Relaxed structures from a DFT study of the reaction SiH4(g) → SiH3* + H* (dissociative adsorption) at the two atoms of one dimer (bare Ge and bare Ge) on clean Ge(001)-2×1, strained by −1.5% in its plane

They can include metastable forms and reference structures, such as a clean host or a free molecule. Learned potentials proposed many of the starting structures, and made any amorphous part.

A slab (Ge112H36Si), relaxed in r2SCAN+rVV10 with the first 64 atoms held:
149
Lattice="15.761 0 0 0 15.761 0 0 0 25" pbc="T T F"
H 1.97 0.81 6
H 5.91 0.81 6
H 9.851 0.81 6
H 13.791 0.81 6
H 1.97 3.13 6
H 5.91 3.13 6
H 9.851 3.13 6
H 13.791 3.13 6
H 1.97 4.751 6
H 5.91 4.751 6
H 9.851 4.751 6
H 13.791 4.751 6
H 1.97 7.07 6
H 5.91 7.07 6
H 9.851 7.07 6
H 13.791 7.07 6
H 1.97 8.691 6
H 5.91 8.691 6
H 9.851 8.691 6
H 13.791 8.691 6
H 1.97 11.01 6
H 5.91 11.01 6
H 9.851 11.01 6
H 13.791 11.01 6
H 1.97 12.631 6
H 5.91 12.631 6
H 9.851 12.631 6
H 13.791 12.631 6
H 1.97 14.951 6
H 5.91 14.951 6
H 9.851 14.951 6
H 13.791 14.951 6
Ge 1.97 1.97 7.013
Ge 5.91 1.97 7.013
Ge 9.851 1.97 7.013
Ge 13.791 1.97 7.013
Ge 1.97 5.91 7.013
Ge 5.91 5.91 7.013
Ge 9.851 5.91 7.013
Ge 13.791 5.91 7.013
Ge 1.97 9.851 7.013
Ge 5.91 9.851 7.013
Ge 9.851 9.851 7.013
Ge 13.791 9.851 7.013
Ge 1.97 13.791 7.013
Ge 5.91 13.791 7.013
Ge 9.851 13.791 7.013
Ge 13.791 13.791 7.013
Ge 0 1.97 8.442
Ge 3.94 1.97 8.442
Ge 7.88 1.97 8.442
Ge 11.821 1.97 8.442
Ge 0 5.91 8.442
Ge 3.94 5.91 8.442
Ge 7.88 5.91 8.442
Ge 11.821 5.91 8.442
Ge 0 9.851 8.442
Ge 3.94 9.851 8.442
Ge 7.88 9.851 8.442
Ge 11.821 9.851 8.442
Ge 0 13.791 8.442
Ge 3.94 13.791 8.442
Ge 7.88 13.791 8.442
Ge 11.821 13.791 8.442
Ge 4.003 0 9.871
Ge 7.867 0 9.867
Ge 11.878 0 9.87
Ge 15.748 0 9.866
Ge 3.956 3.941 9.868
Ge 7.82 3.941 9.872
Ge 11.833 3.937 9.86
Ge 15.701 3.94 9.868
Ge 4.002 7.88 9.871
Ge 7.865 7.881 9.866
Ge 11.88 7.88 9.865
Ge 15.749 7.881 9.865
Ge 3.956 11.82 9.868
Ge 7.821 11.82 9.873
Ge 11.834 11.823 9.86
Ge 15.701 11.821 9.868
Ge 1.998 0.002 11.21
Ge 9.875 -0.001 11.214
Ge 1.944 3.942 11.21
Ge 9.83 3.935 11.208
Ge 1.997 7.882 11.211
Ge 9.877 7.879 11.204
Ge 1.944 11.82 11.21
Ge 9.83 11.821 11.207
Ge 5.942 0 11.387
Ge 13.82 0 11.381
Ge 5.88 3.945 11.39
Ge 13.756 3.936 11.374
Ge 5.94 7.88 11.387
Ge 13.82 7.881 11.374
Ge 5.88 11.816 11.39
Ge 13.757 11.826 11.374
Ge 1.969 1.972 12.618
Ge 9.849 1.969 12.621
Ge 1.966 5.912 12.619
Ge 9.851 5.905 12.602
Ge 1.966 9.851 12.622
Ge 9.849 9.853 12.604
Ge 1.97 13.791 12.615
Ge 9.85 13.787 12.618
Ge 13.777 5.906 12.838
Ge 13.777 9.856 12.837
Ge 5.911 1.972 12.861
Ge 13.786 1.97 12.851
Ge 5.911 5.915 12.87
Ge 5.91 9.845 12.868
Ge 5.911 13.789 12.862
Ge 13.786 13.792 12.853
Ge 3.86 1.84 14.22
Ge 11.742 1.84 14.22
Ge 0.072 2.101 14.212
Ge 7.957 2.109 14.226
Ge 0.057 5.766 14.201
Ge 7.985 5.779 14.194
Ge 3.854 6.045 14.227
Ge 11.739 6.054 14.204
Ge 3.855 9.718 14.228
Ge 11.739 9.713 14.204
Ge 0.055 9.994 14.202
Ge 7.983 9.981 14.196
Ge 0.074 13.657 14.211
Ge 7.961 13.652 14.223
Ge 3.86 13.925 14.219
Ge 11.741 13.927 14.219
Ge 0.977 -0.001 15.016
Ge 8.862 0.001 15.022
Ge 2.947 3.94 15.024
Ge 10.844 3.949 15.011
Ge 0.926 7.879 14.993
Ge 2.948 11.824 15.024
Ge 10.845 11.818 15.011
Ge 8.85 7.881 15.104
Ge 3.286 7.881 15.849
Ge 3.354 0.001 15.858
Ge 11.24 0.002 15.859
Ge 0.559 3.94 15.853
Ge 8.468 3.958 15.852
Ge 11.289 7.884 15.872
Ge 0.561 11.82 15.853
Ge 8.467 11.805 15.851
H 6.097 6.648 16.832
H 6.1 9.115 16.859
H 8.168 7.877 16.995
Si 6.69 7.875 17.4
H 6.686 7.858 18.881

A slab (Ge112H36Si), relaxed in r2SCAN+rVV10 with the first 64 atoms held:
149
Lattice="15.761 0 0 0 15.761 0 0 0 25" pbc="T T F"
H 1.97 0.81 6
H 5.91 0.81 6
H 9.851 0.81 6
H 13.791 0.81 6
H 1.97 3.13 6
H 5.91 3.13 6
H 9.851 3.13 6
H 13.791 3.13 6
H 1.97 4.751 6
H 5.91 4.751 6
H 9.851 4.751 6
H 13.791 4.751 6
H 1.97 7.07 6
H 5.91 7.07 6
H 9.851 7.07 6
H 13.791 7.07 6
H 1.97 8.691 6
H 5.91 8.691 6
H 9.851 8.691 6
H 13.791 8.691 6
H 1.97 11.01 6
H 5.91 11.01 6
H 9.851 11.01 6
H 13.791 11.01 6
H 1.97 12.631 6
H 5.91 12.631 6
H 9.851 12.631 6
H 13.791 12.631 6
H 1.97 14.951 6
H 5.91 14.951 6
H 9.851 14.951 6
H 13.791 14.951 6
Ge 1.97 1.97 7.013
Ge 5.91 1.97 7.013
Ge 9.851 1.97 7.013
Ge 13.791 1.97 7.013
Ge 1.97 5.91 7.013
Ge 5.91 5.91 7.013
Ge 9.851 5.91 7.013
Ge 13.791 5.91 7.013
Ge 1.97 9.851 7.013
Ge 5.91 9.851 7.013
Ge 9.851 9.851 7.013
Ge 13.791 9.851 7.013
Ge 1.97 13.791 7.013
Ge 5.91 13.791 7.013
Ge 9.851 13.791 7.013
Ge 13.791 13.791 7.013
Ge 0 1.97 8.442
Ge 3.94 1.97 8.442
Ge 7.88 1.97 8.442
Ge 11.821 1.97 8.442
Ge 0 5.91 8.442
Ge 3.94 5.91 8.442
Ge 7.88 5.91 8.442
Ge 11.821 5.91 8.442
Ge 0 9.851 8.442
Ge 3.94 9.851 8.442
Ge 7.88 9.851 8.442
Ge 11.821 9.851 8.442
Ge 0 13.791 8.442
Ge 3.94 13.791 8.442
Ge 7.88 13.791 8.442
Ge 11.821 13.791 8.442
Ge 4.003 0 9.87
Ge 7.868 0.001 9.867
Ge 11.88 0 9.869
Ge 15.748 0 9.865
Ge 3.953 3.939 9.865
Ge 7.821 3.941 9.871
Ge 11.834 3.938 9.863
Ge 15.697 3.941 9.869
Ge 4.001 7.88 9.869
Ge 7.867 7.881 9.865
Ge 11.88 7.88 9.866
Ge 15.748 7.881 9.865
Ge 3.954 11.82 9.866
Ge 7.822 11.821 9.871
Ge 11.836 11.822 9.862
Ge 15.699 11.82 9.87
Ge 1.998 0 11.208
Ge 9.877 0.002 11.212
Ge 1.941 3.939 11.207
Ge 9.828 3.939 11.21
Ge 1.997 7.881 11.209
Ge 9.878 7.88 11.206
Ge 1.943 11.819 11.209
Ge 9.83 11.823 11.207
Ge 5.943 0 11.385
Ge 13.821 0 11.38
Ge 5.878 3.939 11.382
Ge 13.755 3.942 11.382
Ge 5.94 7.881 11.382
Ge 13.82 7.881 11.378
Ge 5.879 11.82 11.383
Ge 13.757 11.82 11.382
Ge 1.968 1.97 12.616
Ge 9.848 1.971 12.622
Ge 1.965 5.909 12.612
Ge 9.848 5.908 12.608
Ge 1.969 9.849 12.62
Ge 9.85 9.855 12.605
Ge 1.969 13.79 12.614
Ge 9.851 13.791 12.616
Ge 5.909 1.972 12.859
Ge 13.786 1.969 12.852
Ge 5.906 5.909 12.854
Ge 13.778 5.914 12.852
Ge 13.781 9.848 12.852
Ge 5.909 9.85 12.856
Ge 5.91 13.79 12.858
Ge 13.788 13.792 12.853
Ge 3.859 1.837 14.218
Ge 11.743 1.838 14.219
Ge 0.071 2.101 14.212
Ge 7.955 2.109 14.225
Ge 0.067 5.773 14.207
Ge 7.968 5.772 14.187
Ge 3.856 6.039 14.214
Ge 11.732 6.059 14.216
Ge 3.863 9.717 14.221
Ge 11.734 9.704 14.214
Ge 0.069 9.982 14.212
Ge 7.974 9.99 14.184
Ge 0.075 13.656 14.212
Ge 7.959 13.66 14.216
Ge 3.86 13.923 14.216
Ge 11.743 13.929 14.217
Ge 0.977 -0.001 15.016
Ge 8.861 0.004 15.023
Ge 2.946 3.938 15.022
Ge 10.844 3.947 15.012
Ge 0.966 7.876 15.015
Ge 2.953 11.82 15.02
Ge 10.849 11.819 15.006
Ge 8.811 7.881 15.084
Ge 8.464 3.958 15.85
Ge 8.471 11.813 15.839
Ge 3.356 -0.001 15.856
Ge 11.241 0.002 15.86
Ge 0.56 3.939 15.854
Ge 3.345 7.875 15.85
Ge 11.24 7.883 15.884
Ge 0.569 11.818 15.854
H 7.858 7.714 16.851
H 6.141 9.401 17.13
Si 7.073 8.528 17.871
H 6.36 7.534 18.702
H 8.06 9.298 18.655
